Relaxed surfaces of Ga2O3 (Pbcn)

Miller indices refer to the conventional cell with roughly a = 7.4 Å, b = 5.0 Å, c = 5.1 Å. A slab's termination, or an adsorbate's site, needn't be the most stable one. Unless it was free, the lattice is the bulk crystal's, which may come from another functional.

A (210) slab (32 Ga and 48 O atoms), relaxed in r2SCAN:
80
Lattice="5.1096 0 0 0 12.4048 0 0 0 25.4862" pbc="T T F"
O 4.83 2.075 6.467
O 4.734 11.318 6.515
Ga 4.874 0.497 7.333
O 4.326 8.273 7.434
Ga 0.137 9.914 7.45
Ga 0.031 3.424 7.625
O 1.969 9.686 7.579
O 1.954 6.564 7.8
O 4.38 5.156 7.99
Ga 0.15 6.784 7.973
O 1.867 3.47 8.127
Ga 2.702 8.2 8.522
O 1.164 0.465 8.665
O 3.624 0.05 8.9
Ga 2.518 1.847 9
O 4.303 2.539 9.026
Ga 2.548 5.075 8.998
Ga 2.252 11.106 9.016
O 0.374 10.481 9.365
O 0.291 7.503 9.744
O 3.07 9.545 9.872
O 2.971 6.752 10.169
Ga 5.051 12.184 10.314
O 1.083 4.753 10.36
Ga 4.841 9.163 10.609
O 1.805 2.249 10.742
Ga 5.031 2.985 10.688
O 3.667 4.383 10.664
Ga 4.75 6.006 10.71
O 1.898 11.806 11.042
O 4.376 1.276 11.339
Ga 2.21 4.06 11.843
O 1.166 8.891 11.833
O 4.425 10.944 11.761
Ga 2.249 7.258 11.903
Ga 2.549 0.972 12.017
Ga 2.575 10.213 11.967
O 3.7 8.493 12.171
O 0.393 6.449 12.384
O 0.342 3.566 12.614
O 2.897 5.644 12.872
O 2.948 2.761 13.102
O 1.146 0.717 13.315
Ga 5.104 8.239 13.469
Ga 0.021 11.402 13.519
Ga 4.804 1.953 13.584
Ga 4.765 5.15 13.644
O 3.721 0.32 13.653
O 1.87 10.671 13.725
O 1.821 7.934 14.147
O 4.452 9.809 14.444
O 4.36 6.961 14.744
Ga 2.196 3.204 14.776
O 1.113 4.827 14.822
Ga 2.476 6.226 14.798
Ga 2.287 0.048 14.877
O 3.638 4.458 15.127
Ga 2.496 9.431 15.172
O 0.416 2.458 15.317
O 0.515 12.07 15.614
O 2.846 1.708 15.742
O 2.928 11.134 16.122
Ga 5.102 4.135 16.489
O 1.748 6.671 16.46
Ga 5.072 7.364 16.486
Ga 4.806 10.509 16.47
O 1.069 9.16 16.586
O 3.719 8.746 16.821
Ga 0.147 1.011 16.965
O 4.422 5.74 17.359
Ga 2.705 2.427 17.513
O 1.825 4.055 17.497
O 4.508 2.646 17.686
Ga 2.586 5.786 17.861
O 4.523 11.929 17.907
Ga 2.691 11.701 18.036
O 1.771 0.937 18.052
Ga 2.32 8.713 18.153
O 2.276 7.136 19.019
O 2.179 10.297 18.972

A (100) slab (16 Ga and 24 O atoms), relaxed in r2SCAN:
40
Lattice="4.996 0 0 0 5.1096 0 0 0 27.2273" pbc="T T F"
O 1.975 0.652 7.022
O 3.021 3.206 7.022
Ga 1.409 2.388 7.407
Ga 3.587 4.942 7.407
O 4.723 1.212 7.998
O 0.273 3.767 7.998
Ga 1.21 0.112 8.871
Ga 3.786 2.667 8.871
O 1.96 2.015 9.283
O 3.036 4.57 9.283
O 4.458 2.022 10.602
O 0.538 4.577 10.602
Ga 3.742 0.15 10.947
Ga 1.254 2.704 10.947
O 2.265 1.286 11.798
O 2.731 3.841 11.798
Ga 3.721 2.412 12.616
Ga 1.275 4.967 12.616
O 4.472 0.525 12.891
O 0.524 3.08 12.891
O 1.974 0.525 14.336
O 3.022 3.08 14.336
Ga 1.223 2.412 14.612
Ga 3.773 4.967 14.612
O 4.763 1.286 15.429
O 0.233 3.841 15.429
Ga 1.244 0.15 16.28
Ga 3.752 2.704 16.28
O 1.96 2.022 16.625
O 3.036 4.577 16.625
O 4.458 2.015 17.944
O 0.538 4.57 17.944
Ga 3.708 0.112 18.356
Ga 1.288 2.667 18.356
O 2.225 1.212 19.23
O 2.771 3.767 19.23
Ga 3.907 2.388 19.821
Ga 1.089 4.942 19.821
O 4.473 0.652 20.205
O 0.523 3.206 20.205

A (211) slab (32 Ga and 48 O atoms), relaxed in r2SCAN:
80
Lattice="7.1462 0 0 -0.1606 10.2509 0 0 0 24.0939" pbc="T T F"
O 1.813 1.455 6.961
O 3.695 6.387 7.216
O 1.048 4.746 7.318
O 6.201 3.295 7.434
O 0.096 9.379 7.384
O 4.602 0.991 7.671
Ga 0.937 2.832 7.717
Ga 2.816 0.365 7.976
Ga 2.624 5.274 8.131
Ga 6.239 0.217 8.19
Ga 4.623 2.85 8.261
Ga 6.537 5.051 8.261
O 6.344 6.978 8.424
Ga 4.419 7.571 8.361
Ga 0.829 8.057 8.386
O 2.736 8.761 8.352
O 2.767 3.36 8.661
O 4.837 4.752 9.08
O 0.107 1.445 9.246
O 1.753 6.506 9.412
O 5.239 9.355 9.529
O 0.247 4.139 9.818
O 2.699 0.797 9.926
O 4.756 2.275 10.065
O 4.239 7.157 10.248
O 0.713 8.761 10.243
Ga 2.88 2.754 10.578
Ga 6.533 2.7 10.708
Ga 2.545 7.961 10.694
Ga 6.05 8.012 10.721
Ga 0.953 0.42 10.75
Ga 4.498 0.413 10.78
Ga 4.664 5.34 10.842
Ga 1.056 5.424 10.922
O 2.914 4.593 11.196
O 6.443 6.213 11.253
O 6.236 0.787 11.535
O 1.225 2.314 11.525
O 3.534 9.219 11.762
O 5.536 3.904 11.996
O 1.771 6.932 12.097
O 3.773 1.616 12.332
O 6.082 8.521 12.569
O 1.07 10.049 12.559
O 0.864 4.623 12.841
O 4.393 6.242 12.898
Ga 6.251 5.412 13.172
Ga 2.969 0.171 13.314
Ga 6.515 0.165 13.343
Ga 2.643 5.495 13.252
Ga 1.257 2.823 13.373
Ga 4.761 2.874 13.4
Ga 0.773 8.136 13.386
Ga 4.427 8.082 13.516
O 3.067 3.678 13.846
O 6.594 2.075 13.851
O 2.551 8.56 14.029
O 4.608 10.039 14.168
O -0.086 6.697 14.276
O 2.068 1.48 14.565
O 5.554 4.329 14.682
O 0.053 9.391 14.848
O 2.469 6.083 15.014
O 4.54 7.475 15.433
O 4.571 2.075 15.742
Ga 6.478 2.778 15.708
Ga 2.888 3.264 15.733
O 0.963 3.858 15.67
Ga 0.77 5.784 15.833
Ga 2.684 7.985 15.833
Ga 1.228 0.367 15.904
Ga 4.682 5.561 15.962
Ga 4.652 0.22 16.118
Ga 6.37 8.004 16.377
O 2.705 9.845 16.423
O 0.065 1.457 16.71
O 1.106 7.541 16.66
O 6.258 6.09 16.776
O 3.612 4.448 16.878
O 5.494 9.381 17.133

A (001) slab (48 Ga and 72 O atoms), relaxed in r2SCAN:
120
Lattice="7.351 0 0 0 9.992 0 0 0 29.2687" pbc="T T F"
O 3.308 7.637 6.728
O 1.055 5.334 6.816
O 5.298 5.707 7.514
O 6.526 8.126 7.475
O 1.526 2.061 7.602
Ga 6.994 6.23 7.649
O 4.633 0.298 7.732
O 6.036 2.903 7.745
Ga 2.661 6.307 7.755
Ga 4.62 8.333 7.774
Ga 1.152 3.803 7.878
Ga 2.964 1.124 8.188
Ga 4.858 4.166 8.328
O 2.956 4.522 8.444
Ga 0.682 8.784 8.383
Ga 5.949 1.318 8.605
O 1.123 7.01 8.76
O 2.324 9.5 8.812
O 0.219 4.669 9.338
O 3.779 7.335 9.327
O 7.255 0.142 9.36
O 3.646 2.203 9.538
O 4.922 4.493 10.24
O 6.148 2.011 10.423
O 6.281 7.009 10.388
O 4.812 9.552 10.429
Ga 2.972 8.733 10.537
Ga 2.939 3.715 10.575
Ga 0.794 6.264 10.557
Ga 0.801 1.146 10.79
Ga 6.663 3.787 10.794
Ga 4.545 6.305 10.756
Ga 4.47 1.287 11.09
O 1.175 2.949 11.112
O 2.585 5.512 11.147
Ga 6.362 8.729 11.089
O 1.162 8.081 11.237
O 2.514 0.501 11.393
O 0.054 5.148 12.002
O 3.701 7.689 12.015
O 7.275 0.166 12.101
O 3.676 2.749 12.088
O 4.822 5.499 12.809
O 6.264 2.995 12.908
O 6.206 8.018 12.937
O 4.781 0.534 12.955
Ga 2.889 6.213 13.109
Ga 0.811 3.736 13.232
Ga 0.877 8.722 13.174
Ga 2.832 1.242 13.276
Ga 6.516 6.186 13.431
Ga 4.562 3.719 13.482
Ga 4.469 8.698 13.534
Ga 6.493 1.218 13.591
O 1.129 1.94 13.833
O 2.534 4.441 13.808
O 1.137 6.91 13.772
O 2.546 9.417 13.898
O 7.319 4.77 14.623
O 3.669 7.242 14.597
O 0.032 9.766 14.646
O 3.682 2.246 14.672
O 4.805 4.421 15.371
O 6.222 6.936 15.436
O 6.214 1.914 15.496
O 4.817 9.437 15.461
Ga 2.882 3.702 15.735
Ga 0.858 6.214 15.678
Ga 0.835 1.19 15.837
Ga 2.789 8.715 15.787
Ga 4.519 6.238 15.992
Ga 6.54 8.732 16.036
Ga 6.475 3.726 16.094
Ga 4.462 1.217 16.16
O 1.145 3.022 16.332
O 2.57 5.53 16.314
O 1.087 7.991 16.361
O 2.529 0.503 16.46
O 0.076 5.162 17.168
O 3.675 7.745 17.181
O 7.297 0.152 17.266
O 3.65 2.693 17.254
O 4.837 5.497 17.875
O 6.189 3.085 18.031
O 4.766 0.516 18.122
Ga 0.989 3.733 18.18
Ga 2.881 6.283 18.178
O 6.176 7.945 18.157
Ga 2.806 1.309 18.513
Ga 6.55 6.143 18.478
Ga 0.688 8.783 18.475
Ga 6.557 1.268 18.711
Ga 4.379 3.737 18.731
Ga 4.412 8.711 18.694
O 2.539 4.556 18.84
O 1.203 7.007 18.846
O 1.07 2.013 18.881
O 2.429 9.489 19.028
O 3.705 7.199 19.73
O 3.572 2.339 19.942
O 0.096 5.138 19.909
O 7.132 9.665 19.931
O 6.228 2.014 20.508
O 5.027 4.504 20.457
Ga 1.402 6.314 20.663
O 4.395 9.518 20.825
Ga 6.669 3.788 20.886
Ga 2.493 9.162 20.941
Ga 4.387 6.12 21.081
Ga 6.199 8.799 21.391
Ga 4.69 1.311 21.513
Ga 2.732 3.337 21.494
O 2.718 5.294 21.537
O 1.315 7.899 21.524
Ga 0.357 1.234 21.62
O 5.825 7.057 21.666
O 2.053 0.711 21.754
O 0.825 3.13 21.794
O 6.296 0.338 22.453
O 4.043 2.641 22.541
